Relaxed structures from a DFT study of IrH adsorbed on Al/Ir-terminated IrAl(110)

They can include metastable forms and reference structures, such as a clean host or a free molecule. Learned potentials proposed many of the starting structures, and made any amorphous part.

A slab (Al32HIr33), relaxed in rev-vdW-DF2 with the first 32 atoms held:
66
Lattice="10.4141 0 0 -3.4714 9.8185 0 0 0 22.5" pbc="T T F"
Ir 0.868 1.227 6
Al 3.471 1.227 6
Ir 6.075 1.227 6
Al 8.678 1.227 6
Al 0 3.682 6
Ir 2.603 3.682 6
Al 5.207 3.682 6
Ir 7.81 3.682 6
Ir -0.868 6.136 6
Al 1.736 6.136 6
Ir 4.339 6.136 6
Al 6.943 6.136 6
Al -1.736 8.591 6
Ir 0.868 8.591 6
Al 3.471 8.591 6
Ir 6.075 8.591 6
Al 0 0 8.126
Ir 2.603 0 8.126
Al 5.207 0 8.126
Ir 7.81 0 8.126
Ir -0.868 2.455 8.126
Al 1.736 2.455 8.126
Ir 4.339 2.455 8.126
Al 6.943 2.455 8.126
Al -1.736 4.909 8.126
Ir 0.868 4.909 8.126
Al 3.471 4.909 8.126
Ir 6.075 4.909 8.126
Ir -2.603 7.364 8.126
Al 0 7.364 8.126
Ir 2.603 7.364 8.126
Al 5.207 7.364 8.126
Ir 0.841 1.246 10.204
Ir 6.068 1.223 10.197
Ir 2.6 3.683 10.197
Ir 7.796 3.692 10.203
Ir -0.866 6.144 10.197
Ir 4.377 6.11 10.221
Ir 0.867 8.592 10.195
Ir 6.072 8.594 10.197
Al 3.451 1.218 10.251
Al 8.671 1.232 10.299
Al -0.006 3.688 10.297
Al 5.202 3.669 10.304
Al 1.753 6.143 10.254
Al 6.954 6.145 10.304
Al -1.734 8.614 10.251
Al 3.471 8.573 10.255
Ir 2.583 0.014 12.272
Ir 4.251 2.403 12.265
Ir 9.523 2.473 12.322
Ir 0.922 4.957 12.267
Ir 2.607 7.361 12.267
Ir -2.583 7.464 12.265
Ir 4.312 9.751 12.268
Ir 6.05 4.929 12.37
Al 10.389 0.061 12.518
Al 6.789 2.269 12.475
Al 1.67 2.457 12.519
Al 3.493 4.909 12.51
Al -1.612 5.115 12.48
Al 5.215 7.345 12.51
Al 0.032 7.42 12.551
Al 1.693 9.769 12.551
Ir 7.859 3.642 14.051
H 6.383 4.709 14.062

A slab (Al32HIr33), relaxed in rev-vdW-DF2 with the first 32 atoms held:
66
Lattice="10.4141 0 0 -3.4714 9.8185 0 0 0 22.5" pbc="T T F"
Ir 0.868 1.227 6
Al 3.471 1.227 6
Ir 6.075 1.227 6
Al 8.678 1.227 6
Al 0 3.682 6
Ir 2.603 3.682 6
Al 5.207 3.682 6
Ir 7.81 3.682 6
Ir -0.868 6.136 6
Al 1.736 6.136 6
Ir 4.339 6.136 6
Al 6.943 6.136 6
Al -1.736 8.591 6
Ir 0.868 8.591 6
Al 3.471 8.591 6
Ir 6.075 8.591 6
Al 0 0 8.126
Ir 2.603 0 8.126
Al 5.207 0 8.126
Ir 7.81 0 8.126
Ir -0.868 2.455 8.126
Al 1.736 2.455 8.126
Ir 4.339 2.455 8.126
Al 6.943 2.455 8.126
Al -1.736 4.909 8.126
Ir 0.868 4.909 8.126
Al 3.471 4.909 8.126
Ir 6.075 4.909 8.126
Ir -2.603 7.364 8.126
Al 0 7.364 8.126
Ir 2.603 7.364 8.126
Al 5.207 7.364 8.126
Ir 0.868 1.227 10.197
Ir 6.074 1.228 10.218
Al 0.024 3.689 10.246
Ir 2.639 3.657 10.212
Ir 7.821 3.696 10.188
Ir -0.868 6.136 10.193
Al 1.737 6.112 10.246
Ir 4.339 6.137 10.197
Al 6.942 6.161 10.246
Al -1.759 8.584 10.246
Ir 0.858 8.577 10.188
Ir 6.039 8.616 10.211
Al 3.475 1.219 10.309
Al 8.675 1.235 10.309
Al 5.216 3.681 10.309
Al 3.463 8.592 10.309
Ir 7.768 0.03 12.345
Ir 4.381 2.425 12.346
Ir -0.776 2.517 12.265
Ir 0.89 4.893 12.267
Ir 6.104 5.016 12.265
Ir 2.575 7.256 12.265
Ir 7.788 7.379 12.267
Ir -0.96 9.755 12.265
Al 10.34 0.009 12.52
Al 1.809 2.446 12.52
Al 7.142 2.734 12.477
Al 3.504 4.843 12.52
Al 5.174 7.43 12.52
Al 1.538 9.537 12.477
Al -1.682 4.985 12.558
Al -0.054 7.288 12.558
Ir 6.071 1.229 13.944
H 6.06 1.238 15.562

A slab (Al32HIr33), relaxed in rev-vdW-DF2 with the first 32 atoms held:
66
Lattice="10.4141 0 0 -3.4714 9.8185 0 0 0 22.5" pbc="T T F"
Ir 0.868 1.227 6
Al 3.471 1.227 6
Ir 6.075 1.227 6
Al 8.678 1.227 6
Al 0 3.682 6
Ir 2.603 3.682 6
Al 5.207 3.682 6
Ir 7.81 3.682 6
Ir -0.868 6.136 6
Al 1.736 6.136 6
Ir 4.339 6.136 6
Al 6.943 6.136 6
Al -1.736 8.591 6
Ir 0.868 8.591 6
Al 3.471 8.591 6
Ir 6.075 8.591 6
Al 0 0 8.126
Ir 2.603 0 8.126
Al 5.207 0 8.126
Ir 7.81 0 8.126
Ir -0.868 2.455 8.126
Al 1.736 2.455 8.126
Ir 4.339 2.455 8.126
Al 6.943 2.455 8.126
Al -1.736 4.909 8.126
Ir 0.868 4.909 8.126
Al 3.471 4.909 8.126
Ir 6.075 4.909 8.126
Ir -2.603 7.364 8.126
Al 0 7.364 8.126
Ir 2.603 7.364 8.126
Al 5.207 7.364 8.126
Ir 0.859 1.247 10.192
Al 3.471 1.227 10.238
Ir 6.083 1.208 10.193
Al 5.168 3.627 10.203
Ir 2.582 3.684 10.192
Ir 7.766 3.704 10.226
Ir 4.375 6.103 10.227
Ir -0.904 6.171 10.226
Al -1.697 8.646 10.203
Ir 0.889 8.59 10.193
Ir 6.119 8.568 10.227
Al 8.678 1.227 10.271
Al -0.029 3.703 10.26
Al 1.736 6.137 10.271
Al 3.5 8.571 10.261
Al 6.943 6.136 10.48
Ir 2.643 0.056 12.245
Ir 4.299 2.399 12.245
Ir 9.532 2.476 12.267
Ir 0.843 4.915 12.267
Ir 2.628 7.357 12.267
Ir 4.354 9.798 12.267
Ir 5.88 4.63 12.369
Ir -2.405 7.641 12.369
Al -0.003 0.097 12.529
Al 6.946 2.357 12.532
Al 1.726 2.462 12.519
Al -1.717 4.896 12.535
Al 3.379 4.88 12.529
Al 0.093 7.393 12.532
Al 5.186 7.379 12.539
Al 1.746 9.811 12.518
Ir 6.937 6.141 13.925
H 6.926 6.149 15.542
